Relaxed crystal structures

Hf2Al4C5 (R-3m), relaxed in r2SCAN:
{"group": "R-3m", "cell": {"a": 3.32, "c": 40.822}, "sites": [["C", "3a", 0, 0, 0], ["Hf", "6c", 0, 0, 0.366], ["C", "6c", 0, 0, 0.7329], ["Al", "6c", 0, 0, 0.0887], ["C", "6c", 0, 0, 0.136], ["Al", "6c", 0, 0, 0.8108]]}

ScAl3SiC4 (P3m1), relaxed in r2SCAN:
{"group": "P3m1", "cell": {"a": 3.289, "c": 10.864}, "sites": [["Sc", "1a", 0, 0, 0], ["C", "1b", "1/3", "2/3", 0.1222], ["Al", "1c", "2/3", "1/3", 0.1996], ["C", "1c", "2/3", "1/3", 0.3862], ["Si", "1b", "1/3", "2/3", 0.4331], ["C", "1b", "1/3", "2/3", 0.6084], ["Al", "1c", "2/3", "1/3", 0.6251], ["Al", "1b", "1/3", "2/3", 0.7983], ["C", "1c", "2/3", "1/3", 0.8525]]}

HfAl4C4 (P-6m2), relaxed in r2SCAN:
{"group": "P-6m2", "cell": {"a": 3.329, "c": 21.982}, "sites": [["Al", "1c", "1/3", "2/3", 0], ["C", "1e", "2/3", "1/3", 0], ["Al", "2i", "2/3", "1/3", 0.0914], ["C", "2h", "1/3", "2/3", 0.1234], ["Hf", "2g", 0, 0, 0.193], ["C", "2i", "2/3", "1/3", 0.2507], ["Al", "2h", "1/3", "2/3", 0.297], ["C", "2h", "1/3", "2/3", 0.3833], ["Al", "2i", "2/3", "1/3", 0.4069], ["C", "1f", "2/3", "1/3", 0.5], ["Al", "1d", "1/3", "2/3", 0.5]]}
